Relaxed structures from a DFT study of gaseous NH2Cl; name: chloroamine

They can include metastable forms and fragments. An ion may have rearranged or come apart. Learned potentials proposed many of the starting structures.

The neutral form of NH2Cl (1 Cl, 2 H and 1 N atoms, singlet), relaxed in ωB97X-D3(BJ):
4
pbc="F F F"
N 0.135 -0.003 -0.386
H -0.438 -0.842 -0.394
H -0.504 0.785 -0.431
Cl 0.807 0.06 1.211

The cation of NH2Cl (1 Cl, 2 H and 1 N atoms, charge +1, doublet), relaxed in ωB97X-D3(BJ):
4
pbc="F F F"
N -0.11 0.001 -0.097
H -0.587 -0.875 -0.317
H -0.384 0.881 -0.536
Cl 1.081 -0.007 0.949

The anion of NH2Cl (1 Cl, 2 H and 1 N atoms, charge -1, doublet), relaxed in ωB97X-D3(BJ):
4
pbc="F F F"
N -0.798 0.208 -0.754
H -0.581 -0.785 -0.904
H -0.138 0.428 0.017
Cl 1.517 0.149 1.642
